Relaxed surfaces of PdTiPb (P-4)

Miller indices refer to the conventional cell with roughly a = 14.0 Å, c = 6.3 Å. A slab's termination, or an adsorbate's site, needn't be the most stable one. Unless it was free, the lattice is the bulk crystal's, which may come from another functional.

A (111) slab (40 Pb, 40 Pd and 40 Ti atoms), relaxed in r2SCAN with the first 43 atoms held:
120
Lattice="15.3382 0 0 2.5695 15.1214 0 0 0 25.2024" pbc="T T F"
Ti 5.106 1.712 10.814
Ti 12.745 1.693 10.804
Ti 14.064 9.219 10.799
Ti 6.368 9.278 10.795
Pb 16.594 7.558 11.325
Pb 10.24 15.101 11.333
Pb 17.876 15.085 11.345
Pb 8.934 7.553 11.363
Pd 14.058 6.613 11.6
Pd 6.376 6.683 11.597
Pd 7.689 14.231 11.616
Pd 15.309 14.197 11.58
Ti 3.81 5.817 11.866
Ti 11.501 5.829 11.894
Ti 5.124 13.378 11.87
Ti 12.756 13.428 11.887
Pb 14.039 4.041 12.406
Pb 6.371 4.096 12.412
Pb 7.672 11.64 12.417
Pb 15.131 11.546 12.551
Pd 3.815 3.221 12.667
Pd 11.476 3.215 12.682
Pd 5.107 10.788 12.651
Ti 1.257 2.346 12.929
Ti 8.92 2.37 12.947
Ti 2.526 9.941 12.923
Ti 10.162 9.911 12.903
Pb 12.83 8.376 13.284
Pb 11.483 0.612 13.447
Pb 5.068 8.196 13.427
Pb 3.825 0.626 13.462
Pd 2.511 7.333 13.717
Pd 3.831 14.887 13.721
Pd 10.227 7.366 13.755
Pd 11.469 14.943 13.754
Ti 7.649 6.487 13.997
Ti 15.291 6.459 13.985
Ti 8.958 14.016 14.008
Ti 16.608 13.995 13.978
Pb 11.62 12.27 14.292
Pb 2.524 4.735 14.513
Pb 10.207 4.752 14.522
Pb 3.864 12.297 14.522
Pd 6.762 4.96 7.671
Pd 14.366 4.977 7.659
Pd 8.042 12.547 7.668
Pb 6.784 2.197 7.828
Pb 14.427 2.197 7.831
Pb 15.537 9.236 7.824
Pb 8.061 9.789 7.807
Ti 12.47 12.047 7.862
Pd 12.773 9.67 8.497
Pd 11.712 1.863 8.599
Pd 4.076 2.076 8.597
Pd 5.343 9.651 8.572
Pb 5.295 6.991 8.82
Pb 12.959 7.005 8.913
Pb 14.257 14.277 8.9
Pb 6.578 14.548 8.87
Ti 9.126 0.961 8.988
Ti 1.488 1.091 9.006
Ti 2.793 8.624 9.034
Ti 10.426 8.707 9.021
Pd 14.684 11.55 8.975
Pd 11.552 13.585 9.483
Ti 12.913 4.243 9.613
Ti 5.272 4.285 9.621
Pd 2.754 6.126 9.577
Pd 10.422 6.111 9.601
Ti 6.519 11.83 9.598
Pd 4.033 13.695 9.591
Ti 7.848 5.206 9.791
Ti 15.49 5.195 9.769
Ti 9.157 12.73 9.772
Ti 16.66 12.731 10.036
Pb 10.192 3.445 10.232
Pb 2.498 3.499 10.275
Pb 3.755 11.075 10.256
Pd 7.625 2.592 10.52
Pd 15.279 2.569 10.512
Pd 8.925 10.186 10.496
Pd 16.534 10.161 10.52
Pb 11.642 11 10.651
Pd 15.29 3.847 14.768
Pd 7.629 3.876 14.771
Pd 8.965 11.406 14.786
Pd 16.667 11.427 14.774
Ti 5.157 2.958 15.113
Ti 12.806 2.956 15.125
Ti 6.446 10.517 15.103
Ti 14.243 10.533 15.103
Pd 11.842 9.611 15.559
Pd 14.136 7.921 15.719
Pd 5.177 0.379 15.784
Pd 12.822 0.368 15.775
Pb 15.48 1.214 15.82
Pd 6.346 7.907 15.767
Pb 8.938 8.758 15.823
Pb 16.799 8.792 15.844
Pb 7.819 1.254 15.871
Ti 11.772 6.895 15.94
Ti 4.058 6.837 15.982
Ti 5.458 14.371 15.957
Ti 13.072 14.391 15.955
Pd 3.812 4.326 16.821
Pd 11.512 4.351 16.826
Pd 5.172 11.901 16.828
Pd 12.81 11.988 16.75
Ti 1.163 3.715 16.947
Ti 8.838 3.758 16.949
Ti 10.264 11.282 16.929
Pb 6.46 5.328 16.976
Pb 14.164 5.358 16.95
Ti 2.522 11.29 16.977
Pb 7.84 12.882 16.98
Pb 15.485 12.889 16.965
Pb 3.103 1.621 17.505
Pb 10.79 1.645 17.506
Pb 4.447 9.206 17.526
Pb 11.08 8.711 18.114

A (121) slab (60 Pb, 60 Pd and 60 Ti atoms), relaxed in r2SCAN with the first 88 atoms held:
180
Lattice="15.3382 0 0 5.139 18.0855 0 0 0 27.9204" pbc="T T F"
Pd 0.02 0.044 11.647
Pd 2.598 3.672 11.628
Ti 5.127 10.015 11.637
Pb 5.137 15.416 11.63
Pd 7.681 0.014 11.664
Pb 2.577 0.947 11.661
Pb 10.233 0.934 11.675
Ti 7.661 2.737 11.674
Ti 15.358 2.761 11.654
Pd 10.219 3.651 11.674
Pb 12.776 4.561 11.698
Ti 2.532 6.354 11.697
Ti 10.235 6.377 11.669
Pd 12.816 7.267 11.681
Pb 15.38 8.15 11.655
Ti 12.833 9.972 11.668
Pd 7.68 10.841 11.706
Pd 15.397 10.862 11.661
Pb 10.246 11.758 11.67
Pb 17.949 11.777 11.677
Ti 7.684 13.57 11.681
Ti 15.384 13.585 11.665
Pd 10.258 14.468 11.688
Pd 17.928 14.489 11.658
Pb 12.817 15.382 11.673
Ti 10.263 17.183 11.671
Ti 17.934 17.211 11.66
Pb 5.2 4.775 11.782
Pb 3.864 8.028 13.656
Pd 6.409 14.544 13.841
Pd 3.847 0.017 13.871
Pd 11.523 0.028 13.884
Pb 6.409 0.888 13.893
Pb 14.08 0.939 13.871
Ti 3.871 2.747 13.858
Ti 11.518 2.744 13.888
Pd 6.429 3.583 13.91
Pd 14.084 3.651 13.891
Pb 1.305 4.552 13.86
Pb 8.964 4.568 13.895
Ti 6.435 6.31 13.912
Ti 14.077 6.367 13.898
Pd 8.932 7.293 13.886
Pd 16.593 7.271 13.925
Pb 11.513 8.166 13.883
Pd 6.424 9.071 13.884
Ti 9.032 9.975 13.857
Ti 16.673 9.96 13.895
Pd 3.916 10.849 13.883
Pd 11.603 10.884 13.86
Pb 14.142 11.79 13.882
Ti 3.897 13.584 13.869
Ti 11.548 13.573 13.904
Pd 14.109 14.5 13.888
Pb 8.993 15.39 13.903
Pb 16.673 15.399 13.884
Ti 6.43 17.217 13.865
Ti 14.104 17.2 13.889
Pb 6.56 11.831 14.11
Pb 10.07 11.649 15.986
Pd 0.02 0.032 16.091
Pd 7.688 0.011 16.12
Pb 10.247 0.925 16.105
Pb 2.568 0.958 16.062
Ti 7.694 2.726 16.103
Ti 15.365 2.754 16.092
Pd 10.251 3.642 16.097
Pd 2.589 3.672 16.079
Pb 5.147 4.575 16.093
Pb 12.802 4.562 16.107
Ti 2.589 6.389 16.087
Ti 10.231 6.365 16.107
Pd 5.167 7.3 16.061
Pd 12.789 7.279 16.107
Pb 15.346 8.189 16.131
Ti 5.102 9.982 16.129
Ti 12.804 10.005 16.101
Pd 15.385 10.895 16.113
Pb 17.95 11.778 16.087
Ti 7.696 13.643 16.069
Ti 15.402 13.6 16.101
Pd 10.249 14.469 16.138
Pd 17.967 14.49 16.094
Pb 5.18 15.405 16.109
Pb 12.815 15.386 16.102
Ti 10.254 17.198 16.113
Ti 17.954 17.213 16.097
Pb 7.77 8.403 16.215
Pb 1.808 1.363 7.765
Pb 6.66 0.72 9.126
Pb 1.361 4.321 9.077
Pb 9.15 4.32 9.125
Pb 11.796 7.977 9.112
Pb 6.734 11.555 9.131
Pb 14.364 11.577 9.113
Pb 9.293 15.211 9.125
Pb 16.918 15.192 9.102
Pb 14.246 0.841 9.207
Pd 3.985 5.303 9.391
Pd 16.754 7.153 9.538
Pb 4.143 8.088 9.484
Pd 3.949 10.889 9.523
Pd 9.029 18.067 9.52
Ti 4.012 2.6 9.634
Pd 6.413 3.539 9.592
Pd 14.062 3.627 9.562
Pd 9.115 7.156 9.561
Pd 11.645 10.781 9.592
Pd 6.57 14.383 9.572
Pd 14.207 14.402 9.587
Pd 16.732 18.026 9.561
Ti 11.599 2.675 9.665
Ti 6.577 6.126 9.664
Ti 14.171 6.283 9.653
Ti 16.786 9.869 9.672
Ti 4.036 13.483 9.659
Ti 11.696 13.457 9.697
Ti 6.687 17.071 9.694
Ti 14.262 17.086 9.686
Ti 9.139 9.791 9.76
Pb 7.463 8.015 11.559
Pb 6.555 11.751 17.947
Pb 6.345 0.972 18.246
Pd 11.54 10.894 18.201
Ti 11.608 13.572 18.248
Pd 3.783 0.073 18.324
Pd 11.505 0.058 18.347
Pb 14.055 0.918 18.263
Pd 14.057 3.598 18.339
Pd 6.385 3.671 18.334
Pb 8.952 4.506 18.292
Pb 16.61 4.519 18.272
Ti 6.448 6.369 18.345
Pd 9.008 7.186 18.339
Pd 16.682 7.225 18.31
Pb 3.931 8.18 18.291
Ti 9.02 9.89 18.296
Ti 16.859 9.856 18.262
Pd 3.937 10.955 18.346
Pd 14.123 14.544 18.293
Pd 6.468 14.559 18.34
Pb 16.652 15.466 18.338
Ti 11.508 2.733 18.388
Ti 3.841 2.778 18.352
Ti 14.096 6.228 18.35
Pb 11.51 8.188 18.402
Ti 4.021 13.643 18.369
Ti 6.442 17.232 18.364
Ti 14.105 17.251 18.382
Pb 14.054 11.845 18.497
Pb 9.15 15.396 18.57
Ti 14.208 9.002 18.747
Pd 9.31 12.506 18.666
Ti 16.795 12.65 18.733
Ti 2.902 6.156 20.196
Ti 5.509 9.897 20.189
Ti 15.474 2.616 20.327
Ti 7.801 2.668 20.341
Ti 10.46 6.189 20.311
Pd 15.849 10.6 20.284
Pd 7.761 10.862 20.32
Ti 7.571 13.516 20.285
Pb 12.356 15.454 20.302
Ti 18.071 17.131 20.349
Pd 0.018 0.006 20.429
Pd 7.7 0.126 20.404
Pd 2.658 3.598 20.406
Pd 10.316 3.578 20.44
Pd 13.018 7.015 20.381
Pd 5.351 7.223 20.395
Pd 18.173 14.426 20.367
Ti 10.235 17.405 20.39
Pb 10.453 0.75 20.892
Pb 2.685 0.825 20.896
Pb 13.047 4.242 20.946
Pb 5.398 4.375 20.9
Pb 15.803 7.737 20.936
Pb 8.062 8.05 20.875
Pb 18.522 11.606 20.976
Pb 5.405 15.351 20.964
